Relaxed surfaces of Ir2InSb (P-6m2)

Miller indices refer to the conventional cell with roughly a = 4.0 Å, c = 5.6 Å. A slab's termination, or an adsorbate's site, needn't be the most stable one. Unless it was free, the lattice is the bulk crystal's, which may come from another functional.

A (10-10) slab (5 In, 10 Ir and 5 Sb atoms), relaxed in r2SCAN with the first 10 atoms held:
20
Lattice="3.9846 0 0 0 5.6484 0 0 0 30.4437" pbc="T T F"
Ir 0 1.435 11.771
Ir 0 4.214 11.771
In 1.992 0 12.921
Sb 0 2.824 14.072
Ir 1.992 1.435 15.222
Ir 1.992 4.214 15.222
In 0 0 16.372
Sb 1.992 2.824 17.522
Ir 0 1.435 18.673
Ir 0 4.214 18.673
Sb 0 2.824 7.301
Ir 1.992 1.374 8.302
Ir 1.992 4.274 8.302
In 0 0 9.501
Sb 1.992 2.824 10.544
In 1.992 0 19.906
Sb 0 2.824 20.953
Ir 1.992 1.529 22.145
Ir 1.992 4.119 22.145
In 0 0 22.94

A (21-30) slab (8 In, 16 Ir and 8 Sb atoms), relaxed in r2SCAN with the first 14 atoms held:
32
Lattice="5.6484 0 0 0 10.5423 0 0 0 24.3394" pbc="T T F"
Ir 1.435 4.518 10.213
Ir 4.214 4.518 10.213
In 0 2.259 10.648
Sb 2.824 0 11.083
Ir 1.435 8.283 11.518
Ir 4.214 8.283 11.518
In 0 6.024 11.952
Sb 2.824 3.765 12.387
Ir 1.435 1.506 12.822
Ir 4.214 1.506 12.822
In 0 9.789 13.257
Sb 2.824 7.53 13.691
Ir 1.435 5.271 14.126
Ir 4.214 5.271 14.126
Sb 2.824 9.806 7.274
Ir 1.424 7.629 7.629
Ir 4.224 7.629 7.629
In 0 5.481 8.183
Sb 2.824 2.917 8.578
Ir 1.383 0.735 8.953
Ir 4.265 0.735 8.953
In 0 9 9.354
Sb 2.824 6.819 9.683
In 0 3.025 14.516
Sb 2.824 0.932 15.094
Ir 1.527 9.133 15.392
Ir 4.122 9.133 15.392
In 0 6.995 15.551
Sb 2.824 4.571 16.32
Ir 1.385 2.424 16.671
Ir 4.264 2.424 16.671
In 0 0.174 16.871

A (11-20) slab (7 In, 14 Ir and 7 Sb atoms), relaxed in r2SCAN:
28
Lattice="5.6484 0 0 0 6.9016 0 0 0 26.2939" pbc="T T F"
Sb 2.824 2.271 7.139
Ir 1.392 0.1 7.268
Ir 4.256 0.1 7.268
In 0 4.758 7.314
Ir 1.442 3.441 9.12
Ir 4.206 3.441 9.12
Sb 2.824 5.782 9.083
In 0 1.155 9.246
Sb 2.824 2.263 11.134
In 0 4.54 11.152
Ir 1.441 6.835 11.179
Ir 4.208 6.835 11.179
In 0 1.105 13.147
Ir 1.439 3.396 13.147
Ir 4.21 3.396 13.147
Sb 2.824 5.688 13.147
In 0 4.54 15.142
Ir 1.441 6.835 15.114
Ir 4.208 6.835 15.114
Sb 2.824 2.263 15.16
In 0 1.155 17.048
Ir 1.442 3.441 17.174
Ir 4.206 3.441 17.174
Sb 2.824 5.782 17.21
Ir 1.392 0.1 19.025
Ir 4.256 0.1 19.025
In 0 4.758 18.98
Sb 2.824 2.271 19.155

A (20-21) slab (7 In, 14 Ir and 7 Sb atoms), relaxed in r2SCAN with the first 9 atoms held:
28
Lattice="3.9846 0 0 1.9923 11.812 0 0 0 25.76" pbc="T T F"
Ir 1.992 5.766 11.309
In 3.985 4.058 11.989
Ir 1.992 8.424 12.12
Sb 1.992 1.021 12.265
Ir 1.992 11.168 12.959
In 3.985 9.46 13.64
Ir 3.985 2.014 13.77
Sb 1.992 6.423 13.915
Ir 3.985 4.758 14.609
Ir 3.985 4.108 7.322
Sb 1.992 8.342 7.464
Ir 3.985 6.694 8.036
In 1.992 4.97 8.739
Ir 3.985 9.478 8.835
Sb 3.985 2.087 8.965
Ir 1.992 0.362 9.63
In 1.992 10.505 10.344
Ir 1.992 2.999 10.557
Sb 3.985 7.473 10.569
In 1.992 3.039 15.328
Ir 3.985 7.371 15.512
Sb 3.985 0.072 15.562
Ir 3.985 10.281 16.217
In 1.992 8.631 16.663
Ir 1.992 0.975 17.069
Sb 3.985 5.369 17.204
Ir 1.992 3.856 17.858
In 3.985 2.15 18.348
